Relaxed point defects in BeGeAsP (Cc)

Each is one defect in a periodic cell, named by the atoms that it adds and removes. Nearby atoms may have rearranged, and its site needn't be the most stable one. Unless it was free, the lattice is the bulk crystal's, which may come from another functional.

B in place of one Ge atom (As12BBe12Ge11P12, charge -1), loosely relaxed in r2SCAN:
48
Lattice="3.7379 -7.4852 -5.3064 3.7471 -7.4852 5.3056 -7.485 -7.4852 0.0008" pbc="T T T"
As -0.093 -12.059 -3.978
P 0.157 -8.509 -3.98
As 3.698 -8.348 -4.012
P -3.825 -12.244 -3.817
Ge -1.776 -15.866 -2.66
Be -1.948 -12.248 -2.668
Ge 1.959 -12.101 -2.653
Ge -1.776 -8.377 -2.662
B 1.996 -4.627 -2.662
Be 1.887 -8.437 -2.639
P -5.469 -10.432 -1.502
As 1.83 -6.428 -1.512
As -1.93 -17.885 -1.336
P 1.991 -17.71 -1.29
As 1.843 -14.12 -1.315
P -1.725 -13.938 -1.323
As -1.926 -10.404 -1.35
P 2.038 -10.181 -1.291
P -1.726 -6.455 -1.323
Ge -3.695 -14.052 -0.06
Be -3.785 -10.267 -0.069
Be 0.051 -6.47 -0.059
Ge 0.151 -2.883 -0.068
Be 3.744 -17.721 0.004
Be 0.01 -13.97 -0.002
Ge 0.097 -10.329 0.001
Ge -3.651 -6.595 0.002
Be -0.024 -21.419 0.067
Ge 0.054 -17.861 0.064
Ge 3.872 -14.018 0.058
Be 3.774 -10.271 0.055
As -0.069 -15.788 1.326
P 0.186 -12.253 1.331
As -3.789 -12.057 1.309
P -3.598 -8.539 1.301
P 3.878 -8.486 1.304
As -0.046 -8.294 1.307
P 0.149 -4.772 1.311
As 3.918 -12.045 1.481
Be 1.961 -12.229 2.636
Be 1.882 -4.752 2.648
Be -1.876 -16.046 2.658
Ge -1.764 -12.142 2.657
Be -1.865 -8.496 2.659
Ge 1.973 -8.373 2.657
As -1.949 -14.165 3.993
As 1.82 -10.406 3.965
P 2.027 -6.451 3.995
